Relaxed structures from a DFT study of these cases:
- a 2-atom Ru cluster on α-cristobalite SiO2(101) with 4.9 NH2 per nm²
- a single Ru adatom on α-cristobalite SiO2(101) with 4.9 NH2 per nm²
- a 3-atom Ru cluster on α-cristobalite SiO2(101) with 4.9 NH2 per nm²
- a 4-atom Ru cluster on α-cristobalite SiO2(101) with 4.9 NH2 per nm²
- a 5-atom Ru cluster on α-cristobalite SiO2(101) with 4.9 NH2 per nm²
- a 6-atom Ru cluster on α-cristobalite SiO2(101) with 4.9 NH2 per nm²

They can include metastable forms and reference structures, such as a clean host or a free molecule. Learned potentials proposed many of the starting structures, and made any amorphous part.

A slab (H24N8O56Ru3Si32, net moment 8 μB), relaxed in r2SCAN+rVV10 with the first 40 atoms held:
123
Lattice="12.8567 0 0 -2.0524 12.6918 0 0 0 27.6" pbc="T T F"
H 7.08 2.814 2
H 3.353 5.987 2
H -0.375 9.16 2
H 8.755 12.333 2
H 1.73 0.184 2.474
H 10.859 3.357 2.474
H 7.132 6.53 2.474
H 3.405 9.703 2.474
O 5.86 1.102 3.332
O 2.133 4.275 3.332
O 11.262 7.448 3.332
O 7.535 10.621 3.332
Si 6.589 2.542 3.355
Si 2.862 5.715 3.355
Si -0.866 8.888 3.355
Si 8.264 12.061 3.355
Si 2.254 0.294 3.843
O 9.267 0.518 3.774
Si 11.383 3.467 3.843
O 5.539 3.691 3.774
Si 7.656 6.64 3.843
O 1.812 6.864 3.774
Si 3.929 9.813 3.843
O 10.941 10.037 3.774
O 0 2.816 3.898
O 9.129 5.989 3.898
O 5.402 9.162 3.898
O 1.675 12.335 3.898
Si 5.232 0.017 4.345
O 2.383 1.84 4.29
Si 1.505 3.19 4.345
O 11.512 5.013 4.29
Si 10.634 6.363 4.345
O 7.785 8.186 4.29
Si 6.907 9.536 4.345
O 4.058 11.359 4.29
O 7.806 2.578 4.414
O 4.078 5.75 4.414
O 0.351 8.923 4.414
O 9.48 12.096 4.414
Si 9.104 1.72 4.846
Si 1.648 8.067 4.842
Si 10.782 11.239 4.845
O 10.407 2.675 4.867
Si 5.377 4.892 4.853
O 6.681 5.846 4.867
O 2.955 9.018 4.866
O -0.775 12.197 4.863
O 5.293 0.643 5.83
O 1.494 3.811 5.843
O 10.636 7.006 5.824
O 6.947 10.157 5.838
O 8.907 1.129 6.335
O 1.433 7.479 6.327
O 10.608 10.638 6.328
O 5.184 4.315 6.35
Si 4.722 0.315 7.301
O 0.235 2.067 7.346
Si 0.988 3.497 7.345
O 9.43 5.218 7.318
Si 10.131 6.676 7.316
O 5.723 8.365 7.301
Si 6.41 9.825 7.321
O 1.971 11.55 7.263
O 3.65 1.448 7.704
Si 9.523 1.222 7.825
Si 5.803 4.396 7.843
O 3.588 6.933 7.768
Si 2.112 7.579 7.789
O 9.053 7.772 7.81
Si -1.634 10.756 7.82
O 5.33 10.939 7.77
O 11 0.579 7.881
O 7.295 3.78 7.873
O -0.059 4.614 7.866
O -0.147 10.136 7.88
O 9.644 2.757 8.331
O 11.394 6.749 8.312
Si 5.061 7.309 8.336
O 2.245 9.12 8.273
Si 1.365 10.476 8.324
O -1.516 12.298 8.286
O 5.93 0.36 8.382
Si 12.508 0.955 8.368
O 2.245 3.524 8.358
Si 8.805 4.141 8.352
O 5.904 5.925 8.378
O 7.612 9.888 8.398
O 8.538 0.406 8.813
Si 3.515 2.628 8.814
O 4.859 3.538 8.839
Si -0.191 5.914 8.834
O 1.196 6.73 8.805
Si 8.904 9.019 8.841
O 10.22 9.944 8.778
Si 5.16 12.165 8.814
N 8.955 4.788 9.93
N 5.094 8.004 9.898
N 1.513 11.113 9.937
N -0.2 1.525 9.971
H 4.592 8.881 9.991
H 1.265 12.1 10.031
H 8.509 5.684 10.086
H 12.126 2.347 10.227
H 2.478 11.023 10.264
N 3.273 1.95 10.356
N 4.822 11.512 10.362
N -0.52 5.555 10.496
N 8.643 8.541 10.467
H 2.308 1.796 10.626
H 11.408 5.167 10.649
H 12.575 0.824 10.699
H 8.732 4.174 10.702
H 4.833 7.405 10.67
H 9.194 7.764 10.83
H 7.676 8.477 10.767
H 5.553 10.939 10.767
H 0.172 5.012 10.999
H 3.812 2.289 11.137
H 4.516 12.172 11.065
Ru -0.593 7.716 11.428
Ru 0.123 9.974 11.38
Ru 10.673 9.491 11.644

A slab (H24N8O56Ru3Si32, net moment 6 μB), relaxed in r2SCAN+rVV10 with the first 40 atoms held:
123
Lattice="12.8567 0 0 -2.0524 12.6918 0 0 0 27.6" pbc="T T F"
H 7.08 2.814 2
H 3.353 5.987 2
H -0.375 9.16 2
H 8.755 12.333 2
H 1.73 0.184 2.474
H 10.859 3.357 2.474
H 7.132 6.53 2.474
H 3.405 9.703 2.474
O 5.86 1.102 3.332
O 2.133 4.275 3.332
O 11.262 7.448 3.332
O 7.535 10.621 3.332
Si 6.589 2.542 3.355
Si 2.862 5.715 3.355
Si -0.866 8.888 3.355
Si 8.264 12.061 3.355
Si 2.254 0.294 3.843
O 9.267 0.518 3.774
Si 11.383 3.467 3.843
O 5.539 3.691 3.774
Si 7.656 6.64 3.843
O 1.812 6.864 3.774
Si 3.929 9.813 3.843
O 10.941 10.037 3.774
O 0 2.816 3.898
O 9.129 5.989 3.898
O 5.402 9.162 3.898
O 1.675 12.335 3.898
Si 5.232 0.017 4.345
O 2.383 1.84 4.29
Si 1.505 3.19 4.345
O 11.512 5.013 4.29
Si 10.634 6.363 4.345
O 7.785 8.186 4.29
Si 6.907 9.536 4.345
O 4.058 11.359 4.29
O 7.806 2.578 4.414
O 4.078 5.75 4.414
O 0.351 8.923 4.414
O 9.48 12.096 4.414
Si 9.106 1.719 4.846
Si 5.377 4.893 4.846
Si 10.777 11.239 4.841
O 10.408 2.676 4.864
O 6.68 5.848 4.866
Si 1.651 8.065 4.854
O 2.954 9.021 4.865
O -0.774 12.191 4.867
O 5.268 0.647 5.832
O 1.558 3.815 5.832
O 10.633 6.988 5.839
O 6.913 10.183 5.822
O 8.922 1.12 6.329
O 5.177 4.301 6.333
O 10.556 10.647 6.325
O 1.478 7.489 6.355
Si 4.718 0.341 7.315
O 0.265 2.076 7.298
Si 0.982 3.526 7.308
O 9.333 5.28 7.35
Si 10.105 6.698 7.338
O 5.679 8.447 7.349
Si 6.392 9.899 7.319
O 1.953 11.584 7.305
O 3.646 1.474 7.74
O -0.075 4.679 7.692
Si 9.529 1.261 7.822
Si 5.788 4.419 7.824
O 9.067 7.842 7.817
O -0.153 10.114 7.781
Si -1.625 10.766 7.786
O 5.338 11.026 7.782
O 11.014 0.626 7.886
O 7.262 3.767 7.897
O 3.567 6.978 7.937
Si 2.079 7.599 7.855
O -1.485 12.317 8.238
Si 12.526 0.968 8.322
O 9.671 2.812 8.255
O 5.922 5.96 8.302
O 7.655 9.964 8.322
Si 1.321 10.509 8.337
O 5.913 0.405 8.395
O 2.187 3.57 8.392
Si 8.772 4.149 8.365
O 11.347 6.727 8.369
Si 5.088 7.347 8.378
O 2.181 9.138 8.357
O 8.522 0.488 8.807
Si 3.475 2.681 8.805
O 4.793 3.625 8.821
Si -0.225 5.846 8.816
O 1.11 6.766 8.85
Si 8.928 9.114 8.816
O 10.306 9.947 8.821
Si 5.156 12.24 8.857
N 1.355 11.184 9.907
N -0.19 1.532 9.965
N 8.935 4.698 9.976
N 5.311 7.963 9.957
H 0.825 12.04 10.033
H 12.28 2.459 10.14
H 5.061 8.93 10.128
H 0.79 1.553 10.261
N 3.143 1.997 10.342
H 8.358 5.475 10.268
N -0.468 5.164 10.355
N 8.587 8.673 10.462
N 4.886 11.759 10.463
H 11.427 5.014 10.633
H 7.675 8.22 10.555
H 3.865 1.387 10.708
H 8.921 3.977 10.687
H 5.011 7.4 10.741
H 1.155 10.562 10.677
H 3.934 11.583 10.757
H 9.296 8.122 10.936
H 5.578 11.159 10.935
H 2.887 2.65 11.071
H 0.093 5.471 11.133
Ru 11.45 0.121 11.26
Ru 8.225 10.69 11.509
Ru 9.251 0.034 11.711

A slab (H24N8O56Ru3Si32, net moment 8 μB), relaxed in r2SCAN+rVV10 with the first 40 atoms held:
123
Lattice="12.8567 0 0 -2.0524 12.6918 0 0 0 27.6" pbc="T T F"
H 7.08 2.814 2
H 3.353 5.987 2
H -0.375 9.16 2
H 8.755 12.333 2
H 1.73 0.184 2.474
H 10.859 3.357 2.474
H 7.132 6.53 2.474
H 3.405 9.703 2.474
O 5.86 1.102 3.332
O 2.133 4.275 3.332
O 11.262 7.448 3.332
O 7.535 10.621 3.332
Si 6.589 2.542 3.355
Si 2.862 5.715 3.355
Si -0.866 8.888 3.355
Si 8.264 12.061 3.355
Si 2.254 0.294 3.843
O 9.267 0.518 3.774
Si 11.383 3.467 3.843
O 5.539 3.691 3.774
Si 7.656 6.64 3.843
O 1.812 6.864 3.774
Si 3.929 9.813 3.843
O 10.941 10.037 3.774
O 0 2.816 3.898
O 9.129 5.989 3.898
O 5.402 9.162 3.898
O 1.675 12.335 3.898
Si 5.232 0.017 4.345
O 2.383 1.84 4.29
Si 1.505 3.19 4.345
O 11.512 5.013 4.29
Si 10.634 6.363 4.345
O 7.785 8.186 4.29
Si 6.907 9.536 4.345
O 4.058 11.359 4.29
O 7.806 2.578 4.414
O 4.078 5.75 4.414
O 0.351 8.923 4.414
O 9.48 12.096 4.414
Si 9.104 1.721 4.848
Si 1.648 8.067 4.843
Si 10.778 11.238 4.848
O 10.409 2.674 4.867
Si 5.379 4.892 4.856
O 6.681 5.848 4.867
O 2.954 9.019 4.867
O -0.774 12.193 4.866
O 5.285 0.641 5.833
O 1.501 3.816 5.84
O 10.669 7.011 5.815
O 6.95 10.154 5.839
O 8.896 1.144 6.34
O 1.425 7.48 6.329
O 10.571 10.652 6.334
O 5.202 4.316 6.357
Si 4.693 0.372 7.306
Si 0.956 3.542 7.334
O 9.364 5.306 7.323
Si 10.09 6.752 7.293
O 5.627 8.445 7.319
Si 6.39 9.87 7.325
O 1.898 11.625 7.3
O 0.185 2.122 7.356
O 3.647 1.542 7.672
O 9.048 7.915 7.672
O 5.345 11.039 7.725
Si 9.492 1.287 7.835
O -0.081 4.698 7.793
O 3.537 6.957 7.836
Si 2.071 7.617 7.802
Si -1.691 10.788 7.831
O 10.96 0.622 7.919
Si 5.789 4.448 7.862
O -0.204 10.155 7.887
O 7.274 3.825 7.969
O 2.206 9.171 8.246
O 9.634 2.832 8.301
O 5.886 5.99 8.343
O 11.325 6.808 8.335
Si 1.306 10.512 8.318
O -1.551 12.338 8.28
O 5.884 0.399 8.404
Si 12.474 0.997 8.375
O 2.188 3.571 8.379
Si 8.797 4.221 8.384
Si 5.024 7.359 8.357
O 7.567 9.899 8.428
O 8.488 0.509 8.837
Si 3.482 2.694 8.81
Si -0.248 5.958 8.803
O 1.112 6.822 8.829
Si 8.886 9.04 8.845
O 10.189 10.003 8.836
Si 5.14 12.224 8.806
O 4.809 3.624 8.857
N 9.037 4.877 9.941
N 5.093 8.016 9.931
N -0.217 1.572 9.979
N 1.382 11.076 9.963
H 8.854 5.869 10.083
H 4.589 8.883 10.08
H 1.105 12.05 10.09
H 12.096 2.389 10.225
N 3.233 1.988 10.339
H 2.329 10.995 10.334
N 4.824 11.512 10.335
N -0.591 5.515 10.443
N 8.704 8.329 10.367
H 11.336 5.103 10.542
H 2.268 1.88 10.627
H 12.543 0.875 10.708
H 8.71 4.356 10.742
H 4.897 7.388 10.698
H 5.571 10.931 10.697
H 7.783 8.283 10.777
H 0.096 4.94 10.919
H 3.815 2.264 11.113
H 9.442 8.455 11.061
H 4.536 12.146 11.069
Ru 0.007 9.784 11.272
Ru -0.76 7.532 11.582
Ru -1.393 9.223 13.097

A slab (H24N8O56Ru3Si32, net moment 8 μB), relaxed in r2SCAN+rVV10 with the first 40 atoms held:
123
Lattice="12.8567 0 0 -2.0524 12.6918 0 0 0 27.6" pbc="T T F"
H 7.08 2.814 2
H 3.353 5.987 2
H -0.375 9.16 2
H 8.755 12.333 2
H 1.73 0.184 2.474
H 10.859 3.357 2.474
H 7.132 6.53 2.474
H 3.405 9.703 2.474
O 5.86 1.102 3.332
O 2.133 4.275 3.332
O 11.262 7.448 3.332
O 7.535 10.621 3.332
Si 6.589 2.542 3.355
Si 2.862 5.715 3.355
Si -0.866 8.888 3.355
Si 8.264 12.061 3.355
Si 2.254 0.294 3.843
O 9.267 0.518 3.774
Si 11.383 3.467 3.843
O 5.539 3.691 3.774
Si 7.656 6.64 3.843
O 1.812 6.864 3.774
Si 3.929 9.813 3.843
O 10.941 10.037 3.774
O 0 2.816 3.898
O 9.129 5.989 3.898
O 5.402 9.162 3.898
O 1.675 12.335 3.898
Si 5.232 0.017 4.345
O 2.383 1.84 4.29
Si 1.505 3.19 4.345
O 11.512 5.013 4.29
Si 10.634 6.363 4.345
O 7.785 8.186 4.29
Si 6.907 9.536 4.345
O 4.058 11.359 4.29
O 7.806 2.578 4.414
O 4.078 5.75 4.414
O 0.351 8.923 4.414
O 9.48 12.096 4.414
Si 9.103 1.719 4.847
Si 1.646 8.065 4.842
Si 10.779 11.241 4.843
O 10.409 2.671 4.866
Si 5.378 4.892 4.857
O 6.681 5.848 4.866
O 2.953 9.018 4.867
O -0.771 12.193 4.866
O 5.274 0.636 5.835
O 1.515 3.818 5.835
O 10.69 6.998 5.825
O 6.942 10.147 5.845
O 8.886 1.129 6.332
O 1.404 7.477 6.321
O 10.57 10.671 6.335
O 5.211 4.324 6.363
Si 4.689 0.378 7.313
O 0.189 2.117 7.328
Si 0.956 3.542 7.324
O 9.425 5.238 7.292
Si 10.13 6.692 7.302
O 5.595 8.441 7.308
Si 6.364 9.86 7.322
O 1.895 11.632 7.332
O 3.647 1.55 7.677
O 9.055 7.842 7.68
O 5.334 11.031 7.739
Si 9.491 1.274 7.825
O -0.074 4.698 7.771
O 3.502 6.949 7.82
Si 2.032 7.608 7.801
Si -1.7 10.816 7.832
O 10.961 0.611 7.898
Si 5.771 4.467 7.878
O -0.222 10.171 7.9
O 7.259 3.857 8.016
O 2.191 9.168 8.229
O 9.63 2.821 8.27
Si 1.295 10.507 8.331
O -1.564 12.355 8.312
O 5.896 0.42 8.393
Si 12.462 1.023 8.368
O 2.178 3.567 8.379
Si 8.796 4.211 8.379
O 5.855 6.009 8.359
O 11.319 6.773 8.388
Si 4.976 7.367 8.354
O 7.557 9.87 8.42
O 8.496 0.492 8.835
Si 3.471 2.697 8.817
O 1.071 6.836 8.831
Si 8.885 9.014 8.775
O 10.143 10.026 8.805
Si 5.134 12.227 8.81
O 4.794 3.635 8.865
Si -0.252 5.899 8.855
N 8.911 4.946 9.92
N 5.017 8.047 9.92
N -0.259 1.653 9.951
N 1.363 11.022 9.991
H 12.104 2.52 10.136
H 4.44 8.868 10.062
H 0.998 11.96 10.155
N 3.22 1.995 10.347
H 9.861 5.035 10.279
H 8.613 7.26 10.263
N 8.784 8.267 10.338
H 2.321 11.018 10.34
N 4.789 11.525 10.334
N -0.596 5.246 10.393
H 2.253 1.896 10.631
H 8.323 4.565 10.649
H 12.432 1.006 10.71
H 4.872 7.412 10.693
H 5.48 10.871 10.681
H 0.129 4.646 10.772
H 8.079 8.65 10.957
H 3.797 2.281 11.122
H -0.778 5.983 11.088
H 4.552 12.164 11.082
Ru 0.147 9.509 11.24
Ru 10.843 8.458 11.392
Ru -0.393 8.118 13.076

A slab (H24N8O56Ru3Si32, net moment 6 μB), relaxed in r2SCAN+rVV10 with the first 40 atoms held:
123
Lattice="12.8567 0 0 -2.0524 12.6918 0 0 0 27.6" pbc="T T F"
H 7.08 2.814 2
H 3.353 5.987 2
H -0.375 9.16 2
H 8.755 12.333 2
H 1.73 0.184 2.474
H 10.859 3.357 2.474
H 7.132 6.53 2.474
H 3.405 9.703 2.474
O 5.86 1.102 3.332
O 2.133 4.275 3.332
O 11.262 7.448 3.332
O 7.535 10.621 3.332
Si 6.589 2.542 3.355
Si 2.862 5.715 3.355
Si -0.866 8.888 3.355
Si 8.264 12.061 3.355
Si 2.254 0.294 3.843
O 9.267 0.518 3.774
Si 11.383 3.467 3.843
O 5.539 3.691 3.774
Si 7.656 6.64 3.843
O 1.812 6.864 3.774
Si 3.929 9.813 3.843
O 10.941 10.037 3.774
O 0 2.816 3.898
O 9.129 5.989 3.898
O 5.402 9.162 3.898
O 1.675 12.335 3.898
Si 5.232 0.017 4.345
O 2.383 1.84 4.29
Si 1.505 3.19 4.345
O 11.512 5.013 4.29
Si 10.634 6.363 4.345
O 7.785 8.186 4.29
Si 6.907 9.536 4.345
O 4.058 11.359 4.29
O 7.806 2.578 4.414
O 4.078 5.75 4.414
O 0.351 8.923 4.414
O 9.48 12.096 4.414
Si 9.104 1.717 4.849
Si 5.376 4.891 4.84
Si 1.647 8.067 4.848
O 10.408 2.672 4.866
O 6.678 5.845 4.867
O 2.954 9.018 4.865
Si 10.774 11.235 4.861
O -0.775 12.189 4.864
O 5.247 0.628 5.842
O 1.54 3.819 5.83
O 10.661 7.024 5.815
O 6.994 10.21 5.804
O 8.888 1.134 6.339
O 5.178 4.287 6.333
O 1.447 7.5 6.348
O 10.561 10.675 6.361
O 5.471 8.6 7.159
Si 6.328 9.98 7.243
Si 4.662 0.47 7.335
Si 0.947 3.613 7.314
O 9.304 5.345 7.278
Si 10.048 6.785 7.286
O 0.203 2.179 7.38
O 1.712 11.815 7.42
O -0.075 4.816 7.644
O 5.325 11.198 7.567
O 3.781 1.782 7.681
O 9 7.95 7.652
Si 9.473 1.317 7.836
Si 5.785 4.577 7.796
O 10.95 0.69 7.947
Si 1.966 7.722 7.861
Si 11.06 10.818 7.897
O 7.226 3.912 8.006
O 3.448 7.084 8.036
O -0.31 10.188 8.037
O 5.878 6.169 8.063
O 9.578 2.873 8.243
Si 4.989 7.507 8.231
O 2.086 9.287 8.255
O -1.646 12.371 8.343
O 5.863 0.43 8.416
Si 12.457 1.082 8.414
O 2.159 3.688 8.39
Si 8.781 4.271 8.368
O 11.246 6.799 8.372
O 7.428 9.88 8.409
Si 1.201 10.644 8.421
Si 3.483 2.88 8.834
Si -0.304 5.943 8.799
Si 5.138 12.266 8.778
O 8.488 0.54 8.863
O 4.763 3.935 8.921
O 0.985 6.935 8.873
Si 8.745 9.02 8.873
O 10.033 10.038 8.874
N 5.233 8.195 9.829
H 5.385 9.21 9.839
N 9.089 4.902 9.917
N -0.218 1.739 9.975
H 8.893 5.896 10.043
N 1.44 11.23 10.007
H -0.413 2.728 10.106
H 1.229 12.209 10.169
N -0.532 5.201 10.312
N 4.93 11.446 10.259
N 3.262 2.199 10.366
H 4.42 8.029 10.418
N 8.421 8.285 10.354
H 11.354 5.068 10.576
H 3.971 11.357 10.576
H 2.315 2.133 10.714
H 8.659 4.422 10.702
H 12.304 1.208 10.765
H 1.093 10.676 10.777
Ru 5.549 5.079 10.917
H 9.191 8.301 11.011
H 5.551 11.659 11.024
H 3.947 2.285 11.101
H 0.033 5.494 11.094
Ru 6.78 7.228 11.104
H 7.761 7.009 12.448
Ru 6.708 5.448 12.731

A slab (H24N8O56Ru3Si32, net moment 6 μB), relaxed in PBEsol with the first 40 atoms held:
123
Lattice="12.8567 0 0 -2.0524 12.6918 0 0 0 27.6" pbc="T T F"
H 7.08 2.814 2
H 3.353 5.987 2
H -0.375 9.16 2
H 8.755 12.333 2
H 1.73 0.184 2.474
H 10.859 3.357 2.474
H 7.132 6.53 2.474
H 3.405 9.703 2.474
O 5.86 1.102 3.332
O 2.133 4.275 3.332
O 11.262 7.448 3.332
O 7.535 10.621 3.332
Si 6.589 2.542 3.355
Si 2.862 5.715 3.355
Si -0.866 8.888 3.355
Si 8.264 12.061 3.355
Si 2.254 0.294 3.843
O 9.267 0.518 3.774
Si 11.383 3.467 3.843
O 5.539 3.691 3.774
Si 7.656 6.64 3.843
O 1.812 6.864 3.774
Si 3.929 9.813 3.843
O 10.941 10.037 3.774
O 0 2.816 3.898
O 9.129 5.989 3.898
O 5.402 9.162 3.898
O 1.675 12.335 3.898
Si 5.232 0.017 4.345
O 2.383 1.84 4.29
Si 1.505 3.19 4.345
O 11.512 5.013 4.29
Si 10.634 6.363 4.345
O 7.785 8.186 4.29
Si 6.907 9.536 4.345
O 4.058 11.359 4.29
O 7.806 2.578 4.414
O 4.078 5.75 4.414
O 0.351 8.923 4.414
O 9.48 12.096 4.414
Si 10.784 11.239 4.849
Si 9.109 1.718 4.861
O 10.413 2.679 4.883
Si 5.382 4.891 4.87
O 6.687 5.851 4.882
Si 1.651 8.066 4.855
O 2.96 9.02 4.883
O -0.769 12.2 4.881
O 5.283 0.625 5.846
O 10.617 7.016 5.829
O 6.955 10.158 5.849
O 1.486 3.813 5.851
O 10.601 10.622 6.33
O 8.93 1.13 6.362
O 5.223 4.325 6.388
O 1.433 7.481 6.351
Si 4.712 0.37 7.339
Si 10.128 6.747 7.345
O 5.687 8.415 7.342
Si 6.399 9.868 7.342
O 0.182 2.156 7.434
Si 0.977 3.566 7.373
O 9.421 5.29 7.418
O 1.93 11.616 7.388
O 3.66 1.547 7.687
O 3.589 6.936 7.808
Si 2.121 7.608 7.817
O 9.063 7.87 7.83
Si -1.621 10.801 7.812
O 5.324 11.012 7.754
Si 9.534 1.251 7.867
Si 5.816 4.441 7.902
O -0.053 4.722 7.859
O -0.154 10.121 7.892
O 11.009 0.591 7.977
O 7.308 3.814 8.005
O -1.445 12.36 8.212
O 11.413 6.866 8.319
O 2.278 9.161 8.279
O 5.93 0.44 8.416
Si 12.531 0.979 8.428
O 9.672 2.795 8.353
O 2.238 3.606 8.389
O 5.928 5.979 8.418
Si 5.055 7.349 8.393
Si 1.342 10.483 8.398
Si 8.834 4.183 8.451
O 7.578 9.94 8.455
Si 3.504 2.689 8.844
O 10.194 10.081 8.816
Si 5.15 12.213 8.835
O 8.534 0.458 8.872
O 4.848 3.609 8.911
Si -0.193 6.001 8.864
O 1.208 6.804 8.883
Si 8.9 9.1 8.891
N 9.089 4.773 10.043
N 5.082 8.028 9.965
N -0.094 1.41 10.073
H 4.546 8.893 10.081
N 1.456 11.001 10.068
H 8.835 5.745 10.236
H 1.092 11.95 10.247
N 3.219 1.964 10.362
H 2.448 10.998 10.368
N 4.788 11.521 10.37
H 12.168 2.136 10.471
N -0.607 5.586 10.509
N 8.762 8.671 10.547
H 2.225 1.805 10.571
H 11.328 5.112 10.557
H -0.047 0.608 10.711
H 4.864 7.396 10.736
H 5.519 10.913 10.749
H 8.786 4.187 10.82
H 9.474 7.973 10.932
H 7.828 8.557 10.949
H 0.094 5.064 11.043
H 4.523 12.188 11.098
H 3.713 2.314 11.179
Ru 0.145 9.602 11.236
Ru 10.779 9.715 11.398
Ru -1.041 7.557 11.45

A slab (H24N8O56Ru3Si32, net moment 6 μB), relaxed in rev-vdW-DF2 with the first 40 atoms held:
123
Lattice="12.8567 0 0 -2.0524 12.6918 0 0 0 27.6" pbc="T T F"
H 7.08 2.814 2
H 3.353 5.987 2
H -0.375 9.16 2
H 8.755 12.333 2
H 1.73 0.184 2.474
H 10.859 3.357 2.474
H 7.132 6.53 2.474
H 3.405 9.703 2.474
O 5.86 1.102 3.332
O 2.133 4.275 3.332
O 11.262 7.448 3.332
O 7.535 10.621 3.332
Si 6.589 2.542 3.355
Si 2.862 5.715 3.355
Si -0.866 8.888 3.355
Si 8.264 12.061 3.355
Si 2.254 0.294 3.843
O 9.267 0.518 3.774
Si 11.383 3.467 3.843
O 5.539 3.691 3.774
Si 7.656 6.64 3.843
O 1.812 6.864 3.774
Si 3.929 9.813 3.843
O 10.941 10.037 3.774
O 0 2.816 3.898
O 9.129 5.989 3.898
O 5.402 9.162 3.898
O 1.675 12.335 3.898
Si 5.232 0.017 4.345
O 2.383 1.84 4.29
Si 1.505 3.19 4.345
O 11.512 5.013 4.29
Si 10.634 6.363 4.345
O 7.785 8.186 4.29
Si 6.907 9.536 4.345
O 4.058 11.359 4.29
O 7.806 2.578 4.414
O 4.078 5.75 4.414
O 0.351 8.923 4.414
O 9.48 12.096 4.414
Si 9.105 1.717 4.865
O 10.417 2.675 4.893
Si 5.379 4.888 4.874
O 6.688 5.849 4.892
Si 1.648 8.062 4.859
O 2.961 9.019 4.893
Si 10.78 11.233 4.868
O -0.766 12.194 4.891
O 5.284 0.652 5.841
O 10.677 7.013 5.827
O 1.494 3.823 5.851
O 6.944 10.159 5.852
O 1.412 7.46 6.348
O 8.886 1.136 6.366
O 5.195 4.302 6.383
O 10.573 10.637 6.363
Si 4.681 0.379 7.319
O 9.365 5.299 7.349
Si 10.085 6.759 7.309
O 5.625 8.43 7.345
Si 6.378 9.871 7.346
O 1.896 11.616 7.314
O 0.177 2.12 7.387
Si 0.943 3.555 7.356
O 3.614 1.547 7.68
O 9.025 7.927 7.668
O 5.311 11.035 7.748
O -0.11 4.71 7.818
O 3.547 6.906 7.843
Si 2.082 7.593 7.823
O 10.966 0.58 7.943
Si 9.498 1.272 7.868
Si 5.796 4.425 7.895
O -0.191 10.117 7.933
Si -1.682 10.77 7.872
O 7.284 3.781 7.995
O 9.67 2.822 8.345
O 2.253 9.157 8.26
O -1.52 12.33 8.319
O 5.873 0.428 8.431
Si 12.48 0.985 8.416
O 2.179 3.6 8.413
Si 8.806 4.208 8.424
O 5.921 5.974 8.387
O 11.313 6.843 8.375
Si 5.028 7.336 8.393
Si 1.329 10.493 8.351
O 7.554 9.921 8.467
Si 3.463 2.69 8.845
Si -0.262 5.972 8.849
Si 5.121 12.226 8.842
O 8.487 0.502 8.886
O 4.811 3.609 8.908
O 1.122 6.815 8.877
Si 8.87 9.034 8.875
O 10.188 9.993 8.89
N -0.222 1.559 10.033
N 9.037 4.872 9.992
N 5.068 7.987 9.982
N 1.458 11.055 10.009
H 8.824 5.87 10.127
H 4.5 8.823 10.138
H 1.109 12.014 10.16
H 12.07 2.373 10.279
H 2.445 11.049 10.316
N 3.197 1.959 10.37
N 8.664 8.277 10.385
N 4.774 11.515 10.377
N -0.627 5.508 10.496
H 2.215 1.844 10.635
H 11.281 5.098 10.559
H 4.897 7.329 10.743
H 5.492 10.876 10.727
H 12.534 0.848 10.759
H 8.692 4.341 10.792
H 7.729 8.265 10.791
H 0.052 4.894 10.954
H 9.408 8.364 11.094
H 4.543 12.17 11.126
H 3.757 2.255 11.165
Ru 0.235 9.707 11.362
Ru -0.767 7.492 11.679
Ru -1.387 9.318 12.903
